Relaxed structures: Cmcm Pd3S(001) on F-43m BeS(110)

6 cells of Pd3S(001) on 7 of BeS(110), with [1-30] along [1-11]; the film is strained by +3.9% and −4.8% in the plane and +1.4% along its normal. The learned potential PET-MAD placed the film on the substrate, for up to three pairs of terminations. DFT then relaxed up to 6 Å on each side of the interface, with the rest of the substrate held and the rest of the film rigid, and the same atoms of each slab alone.

The interface (77 Be, 72 Pd and 101 S atoms), relaxed in r2SCAN+rVV10:
250
Lattice="-6.8798 4.8647 0 -10.3196 -9.7294 0 0 0 43.2" pbc="T T F"
S -12.042 -6.139 6.523
S -8.602 -6.139 6.523
S -12.042 -1.275 6.523
S -8.602 -1.275 6.523
S -5.162 -1.275 6.523
S -1.723 -1.275 6.523
S -5.162 3.59 6.523
Be -13.762 -5.204 7.014
Be -10.322 -5.204 7.014
Be -6.882 -5.204 7.014
Be -10.322 -0.339 7.014
Be -6.882 -0.339 7.014
Be -3.442 -0.339 7.014
Be -6.882 4.526 7.014
S -10.318 -8.509 8.331
Be -12.037 -7.295 8.273
Be -8.598 -7.295 8.273
S -13.758 -3.645 8.331
S -10.318 -3.645 8.331
S -6.878 -3.645 8.331
Be -12.037 -2.43 8.273
Be -8.598 -2.43 8.273
Be -5.158 -2.43 8.273
S -10.318 1.22 8.331
S -6.878 1.22 8.331
S -3.438 1.22 8.331
Be -8.598 2.434 8.273
Be -5.158 2.434 8.273
S -12.039 -6.088 10.029
S -8.599 -6.088 10.029
S -12.039 -1.223 10.029
S -8.599 -1.223 10.029
S -5.159 -1.223 10.029
S -1.72 -1.223 10.029
S -5.159 3.641 10.029
Be -13.759 -4.868 10.059
Be -10.319 -4.868 10.059
Be -6.879 -4.868 10.059
Be -10.319 -0.003 10.059
Be -6.879 -0.003 10.059
Be -3.439 -0.004 10.059
Be -6.879 4.861 10.059
S -10.32 -8.513 11.752
Be -12.04 -7.297 11.752
Be -8.6 -7.297 11.752
S -13.759 -3.648 11.752
S -10.32 -3.648 11.752
S -6.88 -3.648 11.752
Be -12.04 -2.432 11.752
Be -8.6 -2.432 11.752
Be -5.16 -2.432 11.752
S -10.32 1.216 11.752
S -6.88 1.216 11.752
S -3.44 1.216 11.752
Be -8.6 2.432 11.752
Be -5.16 2.432 11.752
S -12.04 -6.081 13.472
S -8.6 -6.081 13.472
Be -13.759 -4.865 13.472
Be -10.32 -4.865 13.472
Be -6.88 -4.865 13.472
S -12.04 -1.216 13.472
S -8.6 -1.216 13.472
S -5.16 -1.216 13.472
S -1.72 -1.216 13.472
Be -10.32 0 13.472
Be -6.88 0 13.472
Be -3.44 0 13.472
Be 0 0 13.472
S -5.16 3.649 13.472
S -10.32 -8.513 15.192
Be -12.04 -7.297 15.192
Be -8.6 -7.297 15.192
S -13.759 -3.648 15.192
S -10.32 -3.648 15.192
S -6.88 -3.648 15.192
Be -12.04 -2.432 15.192
Be -8.6 -2.432 15.192
Be -5.16 -2.432 15.192
S -10.32 1.216 15.192
S -6.88 1.216 15.192
S -3.44 1.216 15.192
Be -8.6 2.432 15.192
Be -5.16 2.432 15.192
S -12.04 -6.081 16.912
S -8.6 -6.081 16.912
Be -13.759 -4.865 16.912
Be -10.32 -4.865 16.912
Be -6.88 -4.865 16.912
S -12.04 -1.216 16.912
S -8.6 -1.216 16.912
S -5.16 -1.216 16.912
S -1.72 -1.216 16.912
Be -10.32 0 16.912
Be -6.88 0 16.912
Be -3.44 0 16.912
Be 0 0 16.912
S -5.16 3.649 16.912
S -10.32 -8.513 18.632
Be -12.04 -7.297 18.632
Be -8.6 -7.297 18.632
S -13.759 -3.648 18.632
S -10.32 -3.648 18.632
S -6.88 -3.648 18.632
Be -12.04 -2.432 18.632
Be -8.6 -2.432 18.632
Be -5.16 -2.432 18.632
S -10.32 1.216 18.632
S -6.88 1.216 18.632
S -3.44 1.216 18.632
Be -8.6 2.432 18.632
Be -5.16 2.432 18.632
S -15.469 -6.085 20.349
Be -13.746 -4.874 20.339
Be -10.32 -4.864 20.338
S -12.043 -1.216 20.349
S -8.605 -1.209 20.335
S -1.721 -1.219 20.325
Be -6.869 -0.022 20.317
Be -3.436 -0.007 20.326
Be -6.875 4.854 20.336
S -12.027 -6.095 20.361
S -8.6 -6.082 20.353
Be -6.875 -4.858 20.37
S -5.15 -1.233 20.361
Be -10.335 0.006 20.37
S -13.746 -3.654 22.046
Be -8.579 -2.421 22.043
S -6.872 1.229 21.995
S -3.416 1.211 22.047
Be -8.611 2.391 22.01
S -10.318 -8.543 22.099
Be -12.029 -7.311 22.109
Be -8.58 -7.332 22.05
S -10.309 -3.615 22.064
S -6.881 -3.636 22.114
Be -12.057 -2.4 22.091
Be -5.154 -2.418 22.122
S -10.329 1.2 22.131
Be -5.143 2.433 22.089
Be -10.332 -5.097 23.443
Be -3.361 -0.215 23.515
Be -6.934 -0.102 23.522
Be -6.849 4.502 23.463
Be -13.845 -4.929 23.707
S -8.551 -6.201 23.813
S -12.086 -6.068 23.809
S -1.7 -1.38 23.758
S -8.572 -1.283 23.792
S -12.055 -1.137 23.772
Be -6.903 -4.844 23.887
S -5.215 -1.143 23.878
Be -10.264 -0.042 23.895
S -5.161 3.526 23.859
Pd -14.848 -3.504 25.218
Pd -8.714 1.537 25.247
Pd -7.059 -2.6 25.262
Pd -10.415 -6.022 25.541
Pd -12.347 -2.537 25.615
Pd -3.976 0.288 25.58
Pd -10.79 0.328 26.614
Pd -6.658 -5.032 26.683
S -1.962 0.567 26.68
S -14.087 -5.127 26.762
S -5.483 -2.929 26.825
S -10.48 -1.918 26.8
S -7.03 1.271 26.817
Pd -9.14 -3.707 26.932
Pd -8.402 -0.861 26.905
Pd -5.011 2.448 26.897
Pd -12.571 -6.894 26.983
S -8.769 -5.965 27.088
Pd -10.168 -8.295 27.158
Pd -3.399 -1.883 27.15
Pd -7.572 3.591 27.237
Pd -12.01 -4.266 27.534
Pd -5.783 -0.517 27.472
Pd -14.318 -2.771 27.791
Pd -6.995 -2.81 28.531
Pd -11.906 -1.684 28.53
Pd -3.43 0.627 28.467
Pd -8.63 1.29 28.527
Pd -15.559 -5.151 28.573
Pd -10.34 -5.97 28.7
Pd -4.764 -1.627 29.982
Pd -6.503 2.396 30.046
Pd -11.651 -8.151 30.101
Pd -14.072 -6.874 30.149
Pd -10.596 -3.582 30.118
S -13.575 -1.678 30.145
Pd -2.03 -1.199 30.065
Pd -7.152 -0.392 30.142
Pd -8.889 -7.711 30.242
Pd -5.428 -4.393 30.206
Pd -13.323 -4.026 30.179
S -8.476 -2.522 30.208
Pd -9.901 -0.781 30.244
S -4.991 0.7 30.162
S -10.18 1.522 30.181
S -6.768 4.712 30.237
S -11.975 -5.839 30.281
Pd -8.202 -4.858 30.251
Pd -10.255 -5.941 31.772
Pd -15.415 -5.13 31.772
Pd -6.815 -2.698 31.772
Pd -11.975 -1.887 31.772
Pd -3.375 0.545 31.772
Pd -8.535 1.356 31.772
S -8.6 -6.073 33.328
S -13.76 -5.262 33.328
S -5.16 -2.829 33.328
S -10.32 -2.019 33.328
S -1.721 0.414 33.328
S -6.88 1.225 33.328
Pd -9.934 -8.273 33.427
Pd -12.355 -7.011 33.391
Pd -6.494 -5.03 33.427
Pd -11.654 -4.219 33.427
Pd -8.915 -3.767 33.391
Pd -14.075 -2.957 33.391
Pd -3.054 -1.787 33.427
Pd -8.214 -0.976 33.427
Pd -5.476 -0.524 33.391
Pd -10.635 0.287 33.391
Pd -4.774 2.267 33.427
Pd -7.196 3.53 33.391
Pd -10.142 -5.926 34.988
Pd -15.302 -5.115 34.988
Pd -6.702 -2.683 34.988
Pd -11.862 -1.872 34.988
Pd -3.262 0.56 34.988
Pd -8.422 1.371 34.988
Pd -11.311 -8.124 36.254
Pd -7.871 -4.881 36.254
Pd -13.031 -4.07 36.254
Pd -4.431 -1.638 36.254
Pd -9.591 -0.827 36.254
Pd -6.151 2.416 36.254
Pd -8.573 -7.647 36.428
Pd -13.733 -6.837 36.428
Pd -5.133 -4.404 36.428
Pd -10.293 -3.593 36.428
Pd -1.693 -1.161 36.428
Pd -6.853 -0.35 36.428
S -11.652 -5.807 36.726
S -16.812 -4.996 36.726
S -8.212 -2.563 36.726
S -13.372 -1.753 36.726
S -4.772 0.68 36.726
S -9.932 1.49 36.726

The strained slab of Cmcm Pd3S(001) alone (72 Pd and 24 S atoms), relaxed in r2SCAN+rVV10:
96
Lattice="-6.8798 4.8647 0 -10.3196 -9.7294 0 0 0 25.6" pbc="T T F"
Pd -14.585 -3.871 7.343
Pd -7.928 -2.579 7.255
S -8.651 -6.621 7.517
S -10.074 -1.95 7.642
Pd -10.628 -5.5 7.729
Pd -12.145 -2.809 7.749
Pd -9.24 1.635 7.772
Pd -3.472 -0.72 7.859
S -5.892 -3.108 8.14
Pd -11.361 -0.083 8.099
S -14.265 -5.826 8.369
Pd -7.357 -5.003 8.45
Pd -6.099 -0.762 8.467
S -7.125 1.213 8.476
Pd -4.907 1.807 8.517
Pd -7.152 3.51 8.491
Pd -10.017 -8.252 8.646
Pd -12.497 -7.191 8.712
S -1.723 0.334 8.696
Pd -9.747 -3.525 9.286
Pd -8.928 -0.824 9.289
Pd -12.583 -4.64 9.622
Pd -4.242 -2.643 9.715
Pd -14.495 -2.447 9.74
Pd -15.546 -5.253 10.169
Pd -7.107 -2.779 10.201
Pd -10.267 -6.107 10.349
Pd -11.762 -1.811 10.261
Pd -3.327 0.476 10.346
Pd -8.398 1.589 10.35
S -13.491 -1.668 11.735
S -11.915 -5.747 11.845
Pd -8.197 -4.933 11.785
Pd -5.451 -4.376 11.805
Pd -7.133 -0.393 11.807
Pd -14.029 -6.812 11.855
S -17.046 -4.939 11.889
S -5.019 0.701 11.861
S -10.158 1.542 11.856
Pd -11.643 -8.074 11.977
Pd -10.607 -3.654 11.959
S -8.502 -2.568 11.974
Pd -9.886 -0.775 11.994
Pd -8.896 -7.697 12.108
Pd -1.935 -1.144 12.061
Pd -6.425 2.447 12.058
Pd -13.37 -3.997 12.169
Pd -4.725 -1.597 12.197
Pd -10.308 -5.943 13.525
Pd -15.468 -5.132 13.525
Pd -6.868 -2.7 13.525
Pd -12.028 -1.889 13.525
Pd -3.428 0.543 13.525
Pd -8.588 1.354 13.525
Pd -12.409 -7.013 15.144
S -8.654 -6.075 15.081
S -13.814 -5.264 15.081
Pd -8.969 -3.769 15.144
Pd -14.129 -2.959 15.144
S -5.214 -2.831 15.081
S -10.374 -2.021 15.081
Pd -5.529 -0.526 15.144
Pd -10.689 0.285 15.144
S -1.774 0.412 15.081
S -6.934 1.222 15.081
Pd -7.249 3.528 15.144
Pd -9.987 -8.275 15.18
Pd -6.547 -5.032 15.18
Pd -11.707 -4.221 15.18
Pd -3.107 -1.789 15.18
Pd -8.267 -0.978 15.18
Pd -4.827 2.265 15.18
Pd -10.195 -5.928 16.741
Pd -15.355 -5.117 16.741
Pd -6.755 -2.685 16.741
Pd -11.915 -1.874 16.741
Pd -3.316 0.558 16.741
Pd -8.475 1.369 16.741
Pd -11.365 -8.126 18.007
Pd -7.925 -4.883 18.007
Pd -13.085 -4.072 18.007
Pd -4.485 -1.64 18.007
Pd -9.645 -0.829 18.007
Pd -6.205 2.414 18.007
Pd -8.626 -7.649 18.181
Pd -13.786 -6.839 18.181
Pd -5.186 -4.406 18.181
Pd -10.346 -3.595 18.181
Pd -1.747 -1.163 18.181
Pd -6.907 -0.352 18.181
S -11.705 -5.809 18.479
S -16.865 -4.998 18.479
S -8.265 -2.565 18.479
S -13.425 -1.755 18.479
S -4.826 0.678 18.479
S -9.985 1.489 18.479

The interface (77 Be, 72 Pd and 101 S atoms), relaxed in r2SCAN+rVV10:
250
Lattice="-6.8798 4.8647 0 -10.3196 -9.7294 0 0 0 44.8" pbc="T T F"
S -12.042 -6.139 7.132
S -8.602 -6.139 7.132
S -12.042 -1.275 7.132
S -8.602 -1.275 7.132
S -5.162 -1.275 7.132
S -1.723 -1.275 7.132
S -5.162 3.59 7.132
Be -13.762 -5.204 7.623
Be -10.322 -5.204 7.623
Be -6.882 -5.204 7.623
Be -10.322 -0.339 7.623
Be -6.882 -0.339 7.623
Be -3.442 -0.339 7.623
Be -6.882 4.526 7.623
S -10.318 -8.509 8.94
Be -12.037 -7.295 8.882
Be -8.598 -7.295 8.882
S -13.758 -3.645 8.94
S -10.318 -3.645 8.94
S -6.878 -3.645 8.94
Be -12.037 -2.43 8.882
Be -8.598 -2.43 8.882
Be -5.158 -2.43 8.882
S -10.318 1.22 8.94
S -6.878 1.22 8.94
S -3.438 1.22 8.94
Be -8.598 2.434 8.882
Be -5.158 2.434 8.882
S -12.039 -6.088 10.638
S -8.599 -6.088 10.638
S -12.039 -1.223 10.638
S -8.599 -1.223 10.638
S -5.159 -1.223 10.638
S -1.72 -1.223 10.638
S -5.159 3.641 10.638
Be -13.759 -4.868 10.668
Be -10.319 -4.868 10.668
Be -6.879 -4.868 10.668
Be -10.319 -0.003 10.668
Be -6.879 -0.003 10.668
Be -3.439 -0.004 10.668
Be -6.879 4.861 10.668
S -10.32 -8.513 12.362
Be -12.04 -7.297 12.362
Be -8.6 -7.297 12.362
S -13.759 -3.648 12.362
S -10.32 -3.648 12.362
S -6.88 -3.648 12.362
Be -12.04 -2.432 12.362
Be -8.6 -2.432 12.362
Be -5.16 -2.432 12.362
S -10.32 1.216 12.362
S -6.88 1.216 12.362
S -3.44 1.216 12.362
Be -8.6 2.432 12.362
Be -5.16 2.432 12.362
S -12.04 -6.081 14.081
S -8.6 -6.081 14.081
Be -13.759 -4.865 14.081
Be -10.32 -4.865 14.081
Be -6.88 -4.865 14.081
S -12.04 -1.216 14.081
S -8.6 -1.216 14.081
S -5.16 -1.216 14.081
S -1.72 -1.216 14.081
Be -10.32 0 14.081
Be -6.88 0 14.081
Be -3.44 0 14.081
Be 0 0 14.081
S -5.16 3.649 14.081
S -10.32 -8.513 15.802
Be -12.04 -7.297 15.802
Be -8.6 -7.297 15.802
S -13.759 -3.648 15.802
S -10.32 -3.648 15.802
S -6.88 -3.648 15.802
Be -12.04 -2.432 15.802
Be -8.6 -2.432 15.802
Be -5.16 -2.432 15.802
S -10.32 1.216 15.802
S -6.88 1.216 15.802
S -3.44 1.216 15.802
Be -8.6 2.432 15.802
Be -5.16 2.432 15.802
S -12.04 -6.081 17.521
S -8.6 -6.081 17.521
Be -13.759 -4.865 17.521
Be -10.32 -4.865 17.521
Be -6.88 -4.865 17.521
S -12.04 -1.216 17.521
S -8.6 -1.216 17.521
S -5.16 -1.216 17.521
S -1.72 -1.216 17.521
Be -10.32 0 17.521
Be -6.88 0 17.521
Be -3.44 0 17.521
Be 0 0 17.521
S -5.16 3.649 17.521
S -10.32 -8.513 19.241
Be -12.04 -7.297 19.241
Be -8.6 -7.297 19.241
S -13.759 -3.648 19.241
S -10.32 -3.648 19.241
S -6.88 -3.648 19.241
Be -12.04 -2.432 19.241
Be -8.6 -2.432 19.241
Be -5.16 -2.432 19.241
S -10.32 1.216 19.241
S -6.88 1.216 19.241
S -3.44 1.216 19.241
Be -8.6 2.432 19.241
Be -5.16 2.432 19.241
S -12.018 -6.068 20.939
S -8.575 -6.073 20.941
Be -0.015 -0.004 20.935
S -5.18 3.654 20.942
Be -13.755 -4.889 20.952
Be -10.306 -4.859 20.975
Be -6.854 -4.857 20.974
S -12.037 -1.236 20.97
S -8.608 -1.233 20.966
S -5.161 -1.213 20.964
S -1.737 -1.219 20.95
Be -10.325 -0.009 20.967
Be -6.895 -0.01 20.956
Be -3.447 0.012 20.956
S -10.309 -8.474 22.633
Be -8.533 -7.393 22.578
S -3.442 1.324 22.603
Be -12.039 -7.245 22.674
S -13.746 -3.744 22.698
S -10.311 -3.681 22.741
S -6.846 -3.619 22.725
Be -12.052 -2.496 22.68
Be -8.606 -2.474 22.682
Be -5.13 -2.399 22.715
S -10.335 1.214 22.723
S -6.917 1.228 22.674
Be -8.627 2.424 22.676
Be -5.203 2.436 22.658
Be -6.877 4.689 24.071
S -8.519 -6.153 24.201
Be -10.313 -0.208 24.235
Be -6.876 -0.139 24.216
Be -6.857 -4.977 24.305
S -1.765 -1.076 24.265
S -5.059 -1.025 24.324
Be -3.391 0.175 24.291
S -12.064 -6.126 24.432
Be -10.298 -5.059 24.37
Be -13.893 -4.995 24.443
S -12.061 -1.304 24.379
S -8.571 -1.259 24.391
S -5.261 3.535 24.412
S -14.269 -4.07 26.322
Pd -11.257 -7.397 26.428
S -2.953 1.095 26.364
Pd -8.454 -6.869 26.46
S -9.861 -4.997 26.48
Pd -12.386 -2.718 26.489
Pd -9.149 -0.062 26.483
Pd -7.398 -4.292 26.589
Pd -4.13 -1.104 26.656
Pd -1.342 -0.554 26.695
S -7.885 1.926 26.653
S -6.348 -2.263 26.841
Pd -6.45 0.205 26.844
Pd -5.851 3.039 26.87
Pd -4.72 -3.795 26.98
Pd -13.624 -6.085 27.244
Pd -9.653 -2.849 27.212
S -11.03 -1.098 27.289
Pd -16.237 -4.075 27.999
Pd -11.374 -4.894 28.203
Pd -4.315 1.282 28.243
Pd -9.439 2.176 28.284
Pd -7.699 -1.635 28.509
Pd -12.902 -0.898 28.528
Pd -7.256 3.443 29.389
S -10.876 -8.825 29.716
Pd -12.499 -7.179 29.732
Pd -9.8 -6.672 29.762
Pd -14.905 -5.874 29.81
Pd -9.043 -3.877 29.861
Pd -14.256 -3.101 29.861
S -4.1 -2.297 29.924
Pd -2.752 -0.221 29.9
S -5.813 1.737 29.902
S -7.695 -5.666 30.005
S -12.779 -4.834 29.973
Pd -6.249 -3.419 29.975
Pd -11.476 -2.674 30.032
Pd -5.556 -0.599 29.961
Pd -10.695 0.24 30.046
Pd -7.916 0.688 30.042
S -9.362 -1.564 30.073
Pd -11.097 -4.94 31.517
Pd -16.257 -4.13 31.517
Pd -7.657 -1.697 31.517
Pd -12.817 -0.886 31.517
Pd -4.217 1.546 31.517
Pd -9.377 2.357 31.517
Pd -10.797 -7.268 33.125
Pd -8.065 -6.828 33.116
Pd -13.225 -6.017 33.116
S -9.457 -5.073 33.094
S -14.616 -4.262 33.094
Pd -7.357 -4.024 33.125
Pd -4.625 -3.585 33.116
Pd -12.517 -3.213 33.125
Pd -9.785 -2.774 33.116
S -6.017 -1.83 33.094
S -11.176 -1.019 33.094
Pd -3.917 -0.781 33.125
Pd -1.185 -0.342 33.116
Pd -9.077 0.03 33.125
Pd -6.345 0.469 33.116
S -2.577 1.414 33.094
S -7.737 2.224 33.094
Pd -5.637 3.273 33.125
Pd -11.064 -4.937 34.706
Pd -16.224 -4.126 34.706
Pd -7.624 -1.694 34.706
Pd -12.784 -0.883 34.706
Pd -4.184 1.549 34.706
Pd -9.344 2.36 34.706
Pd -12.264 -7.105 36.201
Pd -9.541 -6.66 36.224
Pd -14.701 -5.849 36.224
Pd -8.824 -3.861 36.201
Pd -6.101 -3.416 36.224
Pd -13.984 -3.051 36.201
Pd -11.261 -2.606 36.224
Pd -5.384 -0.618 36.201
Pd -2.661 -0.173 36.224
Pd -10.544 0.193 36.201
Pd -7.821 0.638 36.224
Pd -7.104 3.436 36.201
S -10.925 -8.882 36.392
S -7.486 -5.639 36.392
S -12.646 -4.829 36.392
S -4.046 -2.396 36.392
S -9.206 -1.585 36.392
S -5.766 1.658 36.392
Pd -10.9 -4.885 37.746
Pd -16.059 -4.074 37.746
Pd -7.46 -1.641 37.746
Pd -12.62 -0.831 37.746
Pd -4.02 1.602 37.746
Pd -9.18 2.413 37.746

The strained slab of Cmcm Pd3S(001) alone (72 Pd and 24 S atoms), relaxed in r2SCAN+rVV10:
96
Lattice="-6.8798 4.8647 0 -10.3196 -9.7294 0 0 0 25.6" pbc="T T F"
S -9.849 -5.197 7.176
S -15.009 -4.388 7.175
S -6.409 -1.955 7.175
S -11.569 -1.143 7.176
S -2.971 1.285 7.175
S -8.13 2.097 7.175
Pd -11.208 -7.4 7.589
Pd -7.767 -4.153 7.587
Pd -12.928 -3.344 7.589
Pd -4.325 -0.91 7.583
Pd -9.486 -0.098 7.585
Pd -6.047 3.141 7.587
Pd -8.448 -6.923 7.691
Pd -13.607 -6.114 7.689
Pd -5.006 -3.679 7.69
Pd -10.167 -2.868 7.691
Pd -1.565 -0.439 7.688
Pd -6.725 0.373 7.689
Pd -11.332 -5.07 8.962
Pd -16.491 -4.259 8.962
Pd -7.892 -1.824 8.962
Pd -13.052 -1.014 8.962
Pd -4.452 1.416 8.963
Pd -9.612 2.229 8.962
Pd -12.585 -7.255 10.447
Pd -9.145 -4.012 10.448
Pd -14.305 -3.201 10.447
Pd -10.865 0.043 10.449
Pd -7.425 3.285 10.448
Pd -9.837 -6.805 10.511
Pd -14.997 -5.994 10.511
Pd -6.397 -3.561 10.51
Pd -11.557 -2.75 10.51
Pd -5.705 -0.768 10.45
Pd -2.957 -0.318 10.511
Pd -8.117 0.493 10.51
S -11.132 -8.985 10.644
S -7.692 -5.742 10.644
S -12.852 -4.931 10.644
S -4.252 -2.498 10.645
S -9.412 -1.688 10.645
S -5.972 1.556 10.645
Pd -11.169 -5.063 12.169
Pd -16.329 -4.253 12.169
Pd -7.729 -1.82 12.169
Pd -12.889 -1.009 12.169
Pd -4.29 1.423 12.169
Pd -9.45 2.234 12.169
S -9.529 -5.196 13.745
S -14.689 -4.385 13.745
S -6.089 -1.953 13.745
S -11.249 -1.142 13.745
S -2.649 1.29 13.745
S -7.809 2.101 13.745
Pd -10.869 -7.39 13.776
Pd -8.137 -6.951 13.767
Pd -13.297 -6.14 13.767
Pd -7.429 -4.147 13.776
Pd -4.698 -3.708 13.767
Pd -12.589 -3.337 13.776
Pd -9.857 -2.897 13.767
Pd -3.99 -0.904 13.776
Pd -1.258 -0.465 13.767
Pd -9.149 -0.093 13.776
Pd -6.418 0.346 13.767
Pd -5.71 3.15 13.776
Pd -11.137 -5.06 15.358
Pd -16.297 -4.249 15.358
Pd -7.697 -1.817 15.358
Pd -12.857 -1.006 15.358
Pd -4.257 1.426 15.358
Pd -9.417 2.237 15.358
Pd -12.336 -7.228 16.852
Pd -9.613 -6.783 16.875
Pd -14.773 -5.972 16.875
Pd -8.896 -3.984 16.852
Pd -6.173 -3.539 16.875
Pd -14.056 -3.174 16.852
Pd -11.333 -2.729 16.875
Pd -5.457 -0.741 16.852
Pd -2.734 -0.296 16.875
Pd -10.616 0.07 16.852
Pd -7.893 0.515 16.875
Pd -7.176 3.313 16.852
S -10.998 -9.005 17.043
S -7.558 -5.762 17.043
S -12.718 -4.951 17.043
S -4.118 -2.519 17.043
S -9.278 -1.708 17.043
S -5.838 1.535 17.043
Pd -10.972 -5.008 18.397
Pd -16.132 -4.197 18.397
Pd -7.532 -1.764 18.397
Pd -12.692 -0.954 18.397
Pd -4.092 1.479 18.397
Pd -9.252 2.289 18.397
